Relaxed point defects in LaBi15W8O48 (P1)

Each is one defect in a periodic cell, named by the atoms that it adds and removes. Nearby atoms may have rearranged, and its site needn't be the most stable one. Unless it was free, the lattice is the bulk crystal's, which may come from another functional.

One interstitial La atom (Bi30La3O96W16, charge +4, atomic moments summing to 0.9 μB), loosely relaxed in r2SCAN+rVV10:
145
Lattice="-10.8528 0.0069 -0.0082 -0.0083 -0.0165 -10.8533 0.0105 -16.3984 -0.0247" pbc="T T T"
O -8.003 -2.15 -10.716
O -5.291 -14.185 -10.578
O -0.551 -10.575 -10.563
O -10.59 -14.086 -10.513
O -5.578 -10.54 -10.525
O -3.157 -5.842 -10.53
O -2.262 -2.317 -10.447
O -8.213 -5.776 -10.283
O -9.7 -8.787 -9.707
O -1.715 -12.623 -9.636
O -7.156 -12.454 -9.647
O -1.32 -16.358 -9.452
O -6.695 -8.363 -9.533
O -4.118 -8.181 -9.498
O -1.471 -8.152 -9.499
O -4.199 -3.683 -9.55
O -9.468 -16.394 -9.416
O -6.764 -16.355 -9.435
O -9.647 -3.811 -9.398
O -4.043 -0.014 -9.441
O -4.406 -12.315 -9.072
O -9.773 -12.006 -9.099
O -1.506 -4.457 -9.072
O -6.875 -3.759 -9.087
Bi -0.513 -9.706 -8.284
Bi -2.829 -6.892 -8.277
Bi -5.327 -15.159 -8.202
Bi -10.81 -15.134 -8.192
W -2.812 -12.398 -8.231
W -8.232 -12.317 -8.211
Bi -5.264 -9.557 -8.243
Bi -8.334 -8.346 -8.176
Bi -8.082 -1.203 -8.161
Bi -2.634 -1.247 -8.188
O -2.666 -10.48 -8.07
W -0.055 -4.09 -8.096
W -5.242 -3.81 -8.122
O -7.853 -10.377 -7.995
O -8.441 -14.081 -7.858
O -5.442 -5.679 -7.89
La -7.947 -5.434 -7.931
O -10.324 -5.877 -7.761
O -2.908 -14.17 -7.727
O -0.385 -2.314 -7.718
O -5.453 -2.038 -7.691
O -1.103 -12.356 -6.964
O -6.577 -12.4 -6.889
O -4.095 -8.16 -6.773
O -1.438 -8.132 -6.794
O -3.726 -3.891 -6.844
O -4.082 -16.384 -6.697
O -1.364 -16.376 -6.714
O -6.826 -16.322 -6.721
O -6.722 -8.34 -6.713
O -9.231 -3.684 -6.723
O -9.521 -0.022 -6.72
O -9.721 -8.682 -6.609
O -3.861 -12.084 -6.416
O -9.274 -11.952 -6.39
O -1.117 -4.457 -6.327
O -6.597 -3.965 -6.341
Bi -10.703 -7.019 -5.554
Bi -2.766 -15.126 -5.472
W -5.393 -12.328 -5.505
W -0.031 -12.264 -5.517
Bi -2.677 -9.369 -5.456
Bi -5.456 -6.967 -5.48
Bi -8.232 -15.127 -5.447
O -8.299 -5.847 -5.431
W -2.625 -4.122 -5.388
Bi -0.076 -1.269 -5.447
Bi -5.514 -1.183 -5.422
W -8.093 -3.931 -5.263
O -10.657 -14.06 -5.182
La -8.08 -9.919 -5.193
O -5.21 -14.131 -5.148
O -0.328 -10.477 -5.06
O -5.706 -10.53 -5.046
O -3.116 -5.871 -5.015
O -2.36 -2.314 -5.032
O -7.945 -2.131 -4.885
O -1.69 -12.51 -4.253
O -7.143 -12.565 -4.234
O -4.349 -3.747 -4.156
O -4.079 -8.168 -4.068
O -1.391 -8.141 -4.065
O -9.742 -3.975 -4.084
O -9.485 -16.357 -4.006
O -1.316 -16.391 -4.011
O -6.776 -16.261 -3.987
O -9.496 -8.266 -4.036
O -6.742 -8.19 -4.03
O -4.045 -0.018 -3.981
O -4.345 -12.186 -3.664
O -9.746 -12.091 -3.697
O -1.581 -4.37 -3.61
O -7 -4.309 -3.61
Bi -10.822 -15.117 -2.762
Bi -5.3 -15.093 -2.768
W -8.204 -12.347 -2.795
W -2.762 -12.336 -2.817
Bi -0.141 -9.465 -2.806
Bi -5.418 -9.435 -2.794
Bi -8.191 -7.029 -2.77
Bi -2.81 -6.813 -2.817
Bi -2.632 -1.281 -2.756
O -7.83 -10.456 -2.668
W -0.029 -4.178 -2.676
W -5.41 -4.008 -2.734
Bi -8.076 -1.168 -2.68
O -2.46 -10.51 -2.455
O -2.898 -14.159 -2.41
O -10.572 -5.984 -2.372
O -5.015 -5.804 -2.4
O -8.413 -14.101 -2.318
O -0.227 -2.363 -2.261
O -5.706 -2.209 -2.336
O -1.054 -12.556 -1.53
O -6.583 -12.379 -1.437
O -9.415 -8.284 -1.388
O -6.703 -8.166 -1.407
O -4.034 -8.128 -1.366
O -9.214 -4.015 -1.401
O -3.732 -3.736 -1.438
O -1.36 -16.392 -1.311
O -9.536 -16.337 -1.298
O -6.779 -16.273 -1.298
O -1.314 -8.165 -1.322
O -4.087 -0.031 -1.296
O -3.832 -12.185 -0.98
O -9.299 -11.927 -0.976
O -1.102 -4.441 -0.915
O -6.486 -4.252 -0.923
La -7.939 -9.898 -0.275
Bi -2.708 -9.442 -0.171
Bi -2.77 -15.148 -0.096
W -5.371 -12.357 -0.079
W -0.031 -12.306 -0.088
Bi -10.691 -7.042 -0.148
Bi -5.401 -6.891 -0.125
W -8.039 -3.976 -0.061
Bi -5.541 -1.222 -0.069
Bi -8.213 -15.089 -0.028
W -2.639 -4.075 -0.043
Bi -0.049 -1.279 -0.038

One interstitial La atom (Bi30La3O96W16, charge +2, atomic moments summing to 0.9 μB), loosely relaxed in r2SCAN+rVV10:
145
Lattice="-10.8528 0.0069 -0.0082 -0.0083 -0.0165 -10.8533 0.0105 -16.3984 -0.0247" pbc="T T T"
W -2.687 -4.088 -10.848
O -8.017 -2.118 -10.777
O -5.543 -10.563 -10.602
O -0.548 -10.587 -10.581
O -5.312 -14.2 -10.533
O -10.571 -14.092 -10.502
O -3.144 -5.856 -10.518
O -2.274 -2.286 -10.464
O -8.225 -5.773 -10.302
O -7.156 -12.401 -9.659
O -9.689 -8.756 -9.672
O -1.709 -12.645 -9.64
O -6.635 -8.431 -9.555
O -1.321 -16.349 -9.456
O -4.081 -8.188 -9.472
O -1.449 -8.165 -9.476
O -4.161 -3.697 -9.505
O -9.463 -16.391 -9.419
O -6.77 -16.364 -9.441
O -9.629 -3.78 -9.371
O -4.048 -0.019 -9.447
O -6.81 -3.729 -9.216
O -4.393 -12.3 -9.081
O -9.78 -11.991 -9.106
O -1.483 -4.414 -9.123
Bi -0.408 -9.69 -8.259
Bi -2.797 -6.894 -8.254
Bi -5.327 -15.164 -8.21
Bi -10.802 -15.13 -8.203
W -2.803 -12.389 -8.236
W -8.225 -12.244 -8.214
Bi -5.277 -9.567 -8.228
Bi -8.288 -8.127 -8.151
Bi -2.634 -1.262 -8.208
Bi -8.081 -1.217 -8.164
O -7.92 -10.302 -8.054
W -5.244 -3.815 -8.063
O -2.616 -10.508 -8.042
W -0.086 -4.064 -8.05
O -5.502 -5.689 -7.903
La -8.011 -5.237 -7.948
O -8.425 -14.015 -7.842
O -10.367 -5.867 -7.776
O -2.93 -14.165 -7.718
O -0.407 -2.26 -7.745
O -5.479 -2.014 -7.726
O -1.09 -12.402 -6.96
O -6.581 -12.307 -6.887
O -4.061 -8.159 -6.787
O -1.421 -8.144 -6.793
O -3.765 -3.887 -6.827
O -4.09 -16.396 -6.704
O -1.369 -16.364 -6.719
O -6.84 -16.333 -6.73
O -6.634 -8.49 -6.662
O -9.319 -3.648 -6.686
O -9.521 -0.016 -6.732
O -9.719 -8.709 -6.602
O -3.862 -12.076 -6.408
O -9.284 -11.908 -6.39
O -1.17 -4.427 -6.39
O -6.64 -3.908 -6.411
Bi -10.679 -7.042 -5.571
Bi -8.234 -15.131 -5.451
Bi -2.781 -15.14 -5.487
W -5.393 -12.319 -5.497
W -0.03 -12.266 -5.511
Bi -2.671 -9.374 -5.455
Bi -5.489 -7.002 -5.506
O -8.281 -5.846 -5.496
Bi -0.089 -1.286 -5.472
Bi -5.535 -1.215 -5.448
W -2.653 -4.116 -5.33
O -10.615 -14.057 -5.17
O -5.242 -14.134 -5.186
La -8.07 -9.901 -5.228
W -8.133 -3.933 -5.207
O -0.385 -10.496 -5.054
O -5.681 -10.546 -4.973
O -3.117 -5.885 -5.014
O -2.346 -2.283 -5.049
O -7.935 -2.111 -4.919
O -1.683 -12.552 -4.252
O -7.158 -12.57 -4.244
O -4.093 -8.181 -4.06
O -1.394 -8.147 -4.059
O -4.276 -3.724 -4.122
O -9.483 -16.363 -4.013
O -1.313 -16.395 -4.018
O -6.772 -16.272 -3.993
O -9.488 -8.274 -4.015
O -6.757 -8.188 -4.001
O -9.677 -3.986 -4.029
O -4.049 -0.04 -3.991
O -4.337 -12.247 -3.659
O -9.747 -12.057 -3.692
O -1.516 -4.372 -3.679
O -6.919 -4.305 -3.71
Bi -10.819 -15.125 -2.771
Bi -5.296 -15.123 -2.775
W -2.752 -12.372 -2.813
W -8.202 -12.338 -2.795
Bi -0.145 -9.456 -2.792
Bi -5.435 -9.437 -2.759
Bi -2.838 -6.817 -2.818
Bi -2.619 -1.302 -2.777
Bi -8.193 -7.037 -2.731
W -5.383 -4.013 -2.702
Bi -8.073 -1.182 -2.69
O -7.8 -10.475 -2.625
W -0.031 -4.194 -2.616
O -2.873 -14.2 -2.414
O -2.463 -10.55 -2.449
O -10.577 -5.997 -2.354
O -5.009 -5.819 -2.427
O -8.436 -14.096 -2.325
O -0.239 -2.347 -2.273
O -5.729 -2.201 -2.348
O -1.037 -12.586 -1.534
O -6.557 -12.451 -1.465
O -9.421 -8.298 -1.369
O -6.725 -8.161 -1.383
O -9.257 -3.999 -1.377
O -3.777 -3.736 -1.413
O -9.538 -16.34 -1.302
O -6.78 -16.274 -1.307
O -1.315 -8.181 -1.299
O -4.042 -8.139 -1.339
O -4.095 -0.047 -1.298
O -1.372 -0.001 -1.29
O -3.81 -12.258 -0.978
O -9.287 -11.933 -0.965
O -1.169 -4.422 -0.962
O -6.548 -4.272 -1.014
La -7.955 -9.885 -0.191
Bi -2.773 -15.165 -0.103
W -5.366 -12.377 -0.095
W -0.024 -12.311 -0.087
Bi -2.703 -9.445 -0.138
Bi -10.688 -7.07 -0.092
W -8.041 -3.96 -0.053
Bi -0.058 -1.299 -0.051
Bi -5.558 -1.248 -0.073
Bi -8.216 -15.092 -0.036
Bi -5.421 -6.938 -0.05

One interstitial Bi atom (Bi31La2O96W16, charge +5), loosely relaxed in r2SCAN+rVV10:
145
Lattice="-10.8528 0.0069 -0.0082 -0.0083 -0.0165 -10.8533 0.0105 -16.3984 -0.0247" pbc="T T T"
La -8.043 -9.671 -10.84
O -5.254 -14.273 -10.65
O -0.399 -10.543 -10.581
O -2.45 -2.234 -10.566
O -10.472 -14.075 -10.524
O -8.615 -5.915 -10.544
O -2.892 -5.875 -10.468
O -7.844 -2.362 -10.47
O -5.698 -10.684 -10.297
O -7.147 -12.677 -9.641
O -1.612 -12.658 -9.649
O -9.819 -3.851 -9.575
O -4.376 -3.785 -9.578
O -9.593 -8.327 -9.496
O -1.387 -8.194 -9.528
O -6.905 -7.851 -9.519
O -3.983 -8.133 -9.377
O -4.051 -0.085 -9.413
O -9.479 -0.05 -9.429
O -6.782 -0.014 -9.4
O -1.329 -0.016 -9.434
O -9.724 -12 -9.082
O -6.996 -4.433 -9.072
O -4.315 -12.464 -9.01
O -1.672 -4.141 -9.014
Bi -2.405 -6.668 -8.357
Bi -8.643 -6.79 -8.274
Bi -10.791 -15.205 -8.199
Bi -5.348 -15.233 -8.171
W -2.558 -12.502 -8.157
W -8.203 -12.376 -8.205
Bi -0.186 -9.486 -8.213
W -5.482 -4.022 -8.185
W -0.065 -4.036 -8.168
Bi -8.114 -1.286 -8.164
Bi -2.628 -1.304 -8.196
Bi -5.336 -10.812 -8.078
Bi -5.49 -7.8 -8.051
O -10.847 -5.983 -8.061
O -7.607 -10.525 -8.012
O -2.65 -10.645 -7.919
O -4.892 -5.863 -7.912
O -2.829 -14.273 -7.757
O -5.777 -2.266 -7.813
O -8.443 -14.099 -7.693
O -0.197 -2.265 -7.702
O -6.337 -12.545 -7.01
O -0.981 -12.504 -6.951
O -9.286 -4.125 -6.898
O -9.613 -8.286 -6.817
O -1.436 -8.205 -6.769
O -3.862 -3.831 -6.805
O -6.812 -16.398 -6.733
O -4.11 -0.118 -6.708
O -9.528 -0.027 -6.696
O -1.381 -0.026 -6.694
O -6.94 -7.762 -6.642
O -4.195 -8.107 -6.472
O -9.196 -11.888 -6.37
O -6.593 -4.424 -6.407
O -1.183 -4.367 -6.373
O -3.797 -12.285 -6.321
Bi -2.789 -15.251 -5.47
W -10.769 -12.247 -5.48
La -8.053 -9.641 -5.507
Bi -2.664 -9.442 -5.468
Bi -10.779 -7.011 -5.461
W -8.134 -4.177 -5.484
Bi -5.553 -1.323 -5.455
Bi -8.194 -15.174 -5.447
W -5.314 -12.413 -5.355
W -2.701 -4.077 -5.438
Bi -0.066 -1.309 -5.438
O -5.752 -10.565 -5.316
O -0.356 -10.47 -5.168
O -7.943 -2.356 -5.164
O -5.346 -14.221 -5.072
O -10.526 -14.029 -5.077
Bi -5.326 -6.767 -4.994
O -8.483 -5.954 -5.004
O -3.062 -5.861 -4.983
O -2.407 -2.278 -5.045
O -7.122 -12.493 -4.249
O -1.651 -12.521 -4.224
O -9.82 -3.881 -4.193
O -9.532 -8.293 -4.06
O -1.369 -8.199 -4.058
O -4.38 -3.768 -4.117
O -1.331 -16.387 -4.02
O -6.732 -8.214 -3.979
O -6.787 -0.069 -3.981
O -4.079 -0.126 -3.993
O -9.485 -0.029 -3.987
O -4.018 -8.205 -3.925
O -4.317 -12.139 -3.663
O -9.722 -11.953 -3.69
O -7.013 -4.308 -3.667
O -1.615 -4.28 -3.602
Bi -10.777 -15.145 -2.771
W -2.698 -12.361 -2.781
W -8.165 -12.258 -2.795
Bi -0.086 -9.529 -2.775
Bi -8.288 -6.987 -2.795
Bi -2.671 -6.893 -2.759
W -0.033 -4.087 -2.763
Bi -2.6 -1.337 -2.77
Bi -5.363 -15.262 -2.742
Bi -5.479 -9.463 -2.706
W -5.489 -4.044 -2.737
Bi -8.132 -1.311 -2.736
O -7.759 -10.445 -2.502
O -5.077 -5.951 -2.538
O -2.927 -14.15 -2.378
O -2.421 -10.561 -2.367
O -10.557 -5.915 -2.443
O -0.222 -2.26 -2.358
O -8.43 -14.03 -2.333
O -5.76 -2.301 -2.258
O -0.988 -12.578 -1.533
O -6.478 -12.449 -1.497
O -9.204 -3.863 -1.459
O -9.49 -8.305 -1.377
O -1.324 -8.264 -1.367
O -3.838 -3.942 -1.404
O -1.358 -16.391 -1.321
O -6.658 -8.194 -1.317
O -3.972 -8.204 -1.306
O -4.095 -0.1 -1.291
O -9.521 -0.029 -1.3
O -6.836 -0.032 -1.291
O -6.58 -4.478 -0.956
O -3.812 -12.168 -0.923
O -9.201 -11.885 -0.935
O -1.117 -4.276 -0.931
Bi -5.31 -6.767 -0.378
Bi -10.749 -6.955 -0.204
Bi -8.205 -15.158 -0.064
Bi -2.787 -15.214 -0.088
W -5.368 -12.468 -0.097
W -10.787 -12.293 -0.113
Bi -2.607 -9.518 -0.104
W -8.126 -4.126 -0.051
Bi -0.084 -1.306 -0.079
W -2.66 -4.033 -0.04
Bi -5.53 -1.306 -0.013

One interstitial Bi atom (Bi31La2O96W16, charge +3), loosely relaxed in r2SCAN+rVV10:
145
Lattice="-10.8528 0.0069 -0.0082 -0.0083 -0.0165 -10.8533 0.0105 -16.3984 -0.0247" pbc="T T T"
Bi -8.22 -15.101 -10.877
O -7.999 -2.136 -10.773
O -5.543 -10.568 -10.571
O -0.511 -10.582 -10.566
O -5.284 -14.205 -10.536
O -10.562 -14.101 -10.501
O -3.126 -5.843 -10.512
O -2.304 -2.301 -10.453
O -8.25 -5.73 -10.192
O -1.693 -12.645 -9.632
O -7.142 -12.433 -9.65
O -9.658 -8.712 -9.642
O -4.254 -3.703 -9.569
O -4.034 -16.408 -9.454
O -6.613 -8.435 -9.543
O -4.058 -8.208 -9.468
O -1.422 -8.17 -9.474
O -9.728 -3.725 -9.453
O -9.458 -16.393 -9.406
O -6.758 -16.361 -9.426
O -1.322 -16.348 -9.441
O -4.38 -12.308 -9.069
O -9.768 -12.01 -9.096
O -6.936 -3.701 -9.056
O -1.562 -4.39 -9.037
Bi -0.366 -9.686 -8.252
Bi -10.796 -15.123 -8.196
Bi -5.329 -15.143 -8.203
W -2.785 -12.385 -8.227
W -8.209 -12.254 -8.207
Bi -5.256 -9.604 -8.236
Bi -2.779 -6.929 -8.236
Bi -2.645 -1.235 -8.177
O -7.902 -10.319 -8.062
Bi -8.225 -8.106 -8.124
W -0.084 -4.029 -8.107
W -5.262 -3.846 -8.118
Bi -8.075 -1.198 -8.138
O -2.596 -10.505 -8.044
Bi -8.065 -5.302 -7.954
O -5.498 -5.701 -7.928
O -8.412 -14.026 -7.815
O -10.331 -5.817 -7.81
O -2.913 -14.161 -7.698
O -0.391 -2.261 -7.701
O -5.441 -2.065 -7.666
O -1.079 -12.391 -6.949
O -6.568 -12.313 -6.874
O -3.736 -3.949 -6.861
O -4.045 -8.177 -6.779
O -1.4 -8.159 -6.788
O -4.083 -16.384 -6.694
O -1.362 -16.358 -6.705
O -6.825 -16.329 -6.715
O -9.218 -3.637 -6.747
O -9.515 -0.013 -6.71
O -9.683 -8.689 -6.601
O -6.616 -8.522 -6.647
O -3.851 -12.068 -6.398
O -9.272 -11.911 -6.38
O -1.118 -4.431 -6.327
O -6.579 -3.978 -6.299
Bi -2.77 -15.117 -5.48
W -5.379 -12.319 -5.486
W -0.017 -12.269 -5.502
Bi -10.66 -7.062 -5.525
Bi -5.468 -7.033 -5.501
Bi -8.225 -15.112 -5.445
Bi -2.65 -9.393 -5.45
O -8.357 -5.848 -5.396
W -2.634 -4.13 -5.392
Bi -0.071 -1.256 -5.438
Bi -5.508 -1.194 -5.423
W -8.078 -3.95 -5.251
O -10.609 -14.064 -5.172
O -5.224 -14.137 -5.174
La -8.066 -9.923 -5.22
O -5.677 -10.551 -4.955
O -0.357 -10.494 -5.039
O -3.091 -5.88 -5
O -2.401 -2.312 -5.047
O -7.964 -2.145 -4.868
O -7.146 -12.579 -4.23
O -1.669 -12.553 -4.24
O -4.381 -3.761 -4.172
O -4.085 -8.189 -4.057
O -9.772 -3.959 -4.101
O -9.482 -16.357 -4.002
O -1.312 -16.392 -4.005
O -6.772 -16.269 -3.98
O -9.486 -8.289 -4.004
O -6.752 -8.195 -3.995
O -1.383 -8.159 -4.046
O -4.045 -0.027 -3.977
O -9.737 -12.077 -3.68
O -4.324 -12.245 -3.647
O -7.023 -4.318 -3.592
O -1.611 -4.332 -3.598
Bi -10.815 -15.115 -2.755
Bi -5.301 -15.106 -2.767
W -2.739 -12.369 -2.802
W -8.192 -12.344 -2.782
Bi -0.136 -9.478 -2.775
Bi -5.432 -9.445 -2.751
Bi -2.821 -6.837 -2.805
Bi -2.626 -1.282 -2.758
Bi -8.184 -7.045 -2.731
W -0.041 -4.181 -2.686
W -5.411 -4.031 -2.731
Bi -8.078 -1.172 -2.679
O -7.8 -10.478 -2.617
O -2.867 -14.195 -2.394
O -2.447 -10.544 -2.444
O -10.603 -5.978 -2.397
O -5.017 -5.817 -2.413
O -8.422 -14.104 -2.305
O -5.709 -2.228 -2.317
O -0.21 -2.355 -2.244
O -1.026 -12.577 -1.52
O -6.542 -12.445 -1.455
O -9.419 -8.295 -1.36
O -6.717 -8.163 -1.37
O -9.208 -4.048 -1.415
O -3.74 -3.758 -1.449
O -1.36 -16.391 -1.306
O -9.534 -16.338 -1.289
O -6.772 -16.271 -1.297
O -1.309 -8.184 -1.295
O -4.028 -8.15 -1.329
O -4.084 -0.037 -1.291
O -3.798 -12.24 -0.966
O -9.27 -11.941 -0.952
O -1.106 -4.415 -0.9
O -6.502 -4.28 -0.91
La -7.955 -9.879 -0.177
Bi -2.768 -15.144 -0.092
W -5.354 -12.379 -0.085
W -0.008 -12.314 -0.075
Bi -2.681 -9.463 -0.133
Bi -10.688 -7.079 -0.081
W -8.05 -3.953 -0.067
Bi -5.534 -1.221 -0.065
Bi -5.395 -6.952 -0.037
W -2.651 -4.077 -0.041
Bi -0.061 -1.282 -0.039

One interstitial Bi atom (Bi31La2O96W16, charge +4, atomic moments summing to 0.9 μB), loosely relaxed in r2SCAN+rVV10:
145
Lattice="-10.8528 0.0069 -0.0082 -0.0083 -0.0165 -10.8533 0.0105 -16.3984 -0.0247" pbc="T T T"
Bi -8.22 -15.111 -10.874
O -7.977 -2.145 -10.715
O -5.264 -14.19 -10.557
O -0.469 -10.552 -10.554
O -10.578 -14.094 -10.512
O -5.574 -10.55 -10.544
O -3.141 -5.842 -10.508
O -2.32 -2.307 -10.432
O -8.277 -5.732 -10.18
O -1.694 -12.605 -9.633
O -7.14 -12.462 -9.643
O -9.642 -8.672 -9.619
O -4.308 -3.706 -9.572
O -6.637 -8.4 -9.511
O -4.066 -8.21 -9.488
O -1.426 -8.154 -9.487
O -9.786 -3.734 -9.519
O -9.465 -16.4 -9.411
O -6.757 -16.357 -9.427
O -1.321 -16.357 -9.44
O -4.041 -0.012 -9.427
O -4.379 -12.291 -9.066
O -9.762 -12.033 -9.086
O -1.585 -4.4 -9.022
O -7.01 -3.757 -8.969
Bi -0.418 -9.682 -8.264
Bi -2.795 -6.914 -8.254
Bi -10.798 -15.131 -8.188
Bi -5.329 -15.146 -8.199
W -2.784 -12.385 -8.223
W -8.208 -12.305 -8.201
Bi -5.211 -9.615 -8.248
Bi -2.641 -1.236 -8.175
Bi -8.213 -8.258 -8.11
W -0.072 -4.044 -8.132
W -5.253 -3.863 -8.085
Bi -8.07 -1.21 -8.138
O -2.614 -10.482 -8.043
O -7.873 -10.37 -8.05
O -5.492 -5.719 -7.951
Bi -8.036 -5.383 -7.953
O -8.416 -14.069 -7.828
O -10.314 -5.828 -7.829
O -2.903 -14.157 -7.721
O -0.348 -2.286 -7.677
O -5.5 -2.083 -7.687
O -1.081 -12.366 -6.951
O -6.561 -12.362 -6.878
O -3.738 -3.946 -6.87
O -4.052 -8.184 -6.774
O -1.394 -8.145 -6.787
O -9.12 -3.709 -6.833
O -4.082 -16.39 -6.7
O -1.361 -16.367 -6.705
O -6.818 -16.323 -6.713
O -6.641 -8.49 -6.658
O -9.52 -0.013 -6.703
O -9.66 -8.64 -6.609
O -3.849 -12.071 -6.404
O -9.257 -11.944 -6.376
O -1.112 -4.444 -6.323
O -6.534 -4.039 -6.261
Bi -2.767 -15.12 -5.475
W -5.378 -12.322 -5.489
W -0.015 -12.264 -5.502
Bi -2.638 -9.388 -5.45
Bi -10.669 -7.021 -5.514
Bi -5.443 -7.018 -5.484
Bi -8.227 -15.116 -5.445
O -8.373 -5.861 -5.357
W -2.621 -4.133 -5.389
Bi -0.067 -1.255 -5.428
Bi -5.507 -1.19 -5.426
O -10.629 -14.058 -5.168
O -5.211 -14.133 -5.16
La -8.078 -9.94 -5.169
W -8.046 -3.976 -5.25
O -0.303 -10.47 -5.058
O -2.409 -2.319 -5.052
O -5.695 -10.544 -4.99
O -3.107 -5.882 -5.014
O -7.993 -2.166 -4.913
O -7.139 -12.574 -4.222
O -1.667 -12.511 -4.237
O -4.385 -3.776 -4.158
O -4.078 -8.185 -4.06
O -9.783 -3.961 -4.136
O -9.485 -16.353 -3.997
O -1.321 -16.385 -4.004
O -6.773 -16.284 -3.986
O -9.493 -8.268 -4.004
O -6.741 -8.193 -3.996
O -1.379 -8.141 -4.048
O -4.048 -0.023 -3.98
O -4.324 -12.213 -3.653
O -9.727 -12.08 -3.683
O -7.027 -4.314 -3.583
O -1.605 -4.344 -3.606
Bi -10.819 -15.113 -2.751
Bi -5.307 -15.102 -2.769
W -8.188 -12.358 -2.773
W -2.743 -12.344 -2.803
Bi -5.42 -9.45 -2.757
Bi -0.136 -9.467 -2.777
Bi -2.809 -6.829 -2.806
Bi -2.63 -1.275 -2.753
Bi -8.175 -7.038 -2.736
W -0.027 -4.167 -2.7
W -5.408 -4.026 -2.716
Bi -8.085 -1.172 -2.684
O -7.812 -10.469 -2.631
O -2.875 -14.166 -2.396
O -2.454 -10.516 -2.448
O -10.586 -5.964 -2.385
O -5.037 -5.82 -2.379
O -8.418 -14.112 -2.313
O -0.209 -2.355 -2.263
O -5.717 -2.231 -2.316
O -1.035 -12.54 -1.514
O -6.553 -12.419 -1.44
O -6.706 -8.174 -1.366
O -9.195 -4.025 -1.425
O -3.748 -3.753 -1.442
O -1.363 -16.392 -1.307
O -9.532 -16.347 -1.29
O -6.778 -16.28 -1.298
O -9.424 -8.283 -1.349
O -1.311 -8.158 -1.311
O -4.022 -8.144 -1.343
O -4.084 -0.028 -1.294
O -3.813 -12.201 -0.968
O -9.265 -11.945 -0.953
O -1.115 -4.405 -0.906
O -6.508 -4.272 -0.878
La -7.964 -9.886 -0.206
Bi -2.673 -9.453 -0.153
Bi -2.765 -15.141 -0.09
W -5.355 -12.365 -0.073
W -0.007 -12.306 -0.073
Bi -10.695 -7.031 -0.11
Bi -5.38 -6.915 -0.079
Bi -5.526 -1.215 -0.06
W -2.655 -4.071 -0.036
W -8.065 -3.952 -0.048
Bi -0.057 -1.273 -0.031
